Relaxed structures: In0.1875Al0.6875Ga0.125As/Al0.75Ga0.25As0.8125P0.1875 on GaAs(001)

Each layer is strained to the substrate's lattice, and an alloy is one quasirandom cell.

A superlattice of the two layers (Al35As44Ga8In5P4), relaxed in r2SCAN:
96
Lattice="7.9917 0 0 0 7.9917 0 0 0 34.2631" pbc="T T T"
Al 4.007 7.979 0.745
In 7.983 7.978 0.735
Al 4.014 4.01 0.758
Al 7.972 4.01 0.75
As 1.993 4.093 2.133
As 5.997 3.985 2.215
As 2.096 7.893 2.222
As 5.899 0.011 2.282
Al 5.981 5.982 3.646
In 2.009 2.019 3.693
Al 5.98 2.009 3.69
Al 2.01 5.973 3.687
As 4.017 5.977 5.098
As 7.97 5.984 5.078
As 4.094 2.003 5.223
As 7.894 1.996 5.201
Al 4.028 4.026 6.562
Al 7.954 4.026 6.564
Al 4.027 7.951 6.557
Ga 7.954 7.951 6.563
As 2.005 4.086 7.905
As 1.999 7.9 7.926
As 5.98 4.004 8.017
As 5.984 7.98 8.037
Al 5.976 2.009 9.447
Ga 2.013 5.981 9.434
Al 5.979 5.98 9.437
In 2.018 2.007 9.45
As 7.98 5.9 10.808
As 7.89 2.091 10.924
As 4.013 5.997 10.891
As 4.1 1.992 11.009
Al 4.029 4.029 12.364
Al 7.958 4.033 12.366
Al 4.036 7.957 12.377
In 7.945 7.954 12.385
As 1.998 4.099 13.719
As 5.992 4.022 13.847
As 2.097 7.89 13.818
As 5.886 7.98 13.969
In 2.014 2.023 15.277
Al 5.977 2.037 15.309
Al 2.016 5.969 15.285
Al 5.979 5.966 15.34
As 0.019 5.982 16.717
As 4.081 2.022 16.829
As 7.905 2.01 16.794
As 3.98 5.968 16.753
Al 0.036 4.012 18.185
Ga 3.967 4.012 18.226
Al 4.004 7.976 18.168
Al 7.984 7.976 18.153
As 1.995 0 19.566
P 1.99 3.998 19.56
As 6.008 4.021 19.583
As 5.998 7.968 19.587
Al 1.996 2.05 20.933
Al 1.996 5.944 20.939
Ga 5.996 2.009 20.971
Al 5.995 5.986 21.015
As 0.012 2.023 22.375
As 3.985 2.023 22.372
As 0.018 5.969 22.388
As 3.979 5.969 22.385
Al 0.01 0.003 23.75
Al 3.987 0.003 23.75
Al 0 3.994 23.833
Al 3.997 3.994 23.834
As 1.997 0.004 25.16
As 5.996 0.001 25.153
P 1.997 3.994 25.155
P 5.995 3.996 25.155
Al 1.993 2.045 26.514
Ga 5.997 2.051 26.531
Al 1.993 5.949 26.515
Ga 5.997 5.942 26.531
As 0.012 2.021 27.945
As 3.983 2.01 27.926
As 0.01 5.973 27.95
As 3.985 5.984 27.931
Al 0.004 0.005 29.333
Al 3.995 0.005 29.329
Ga 3.953 3.993 29.349
Al 0.044 3.993 29.389
As 5.992 0.009 30.743
P 2.02 3.996 30.738
As 5.973 3.994 30.724
As 2.003 0.002 30.756
Al 2.022 2.055 32.118
Al 2.023 5.939 32.118
Al 5.972 5.984 32.128
Ga 5.971 2.018 32.158
As 0.013 2.102 33.508
As 7.985 5.886 33.475
As 3.983 2.005 33.604
As 4.006 5.989 33.574
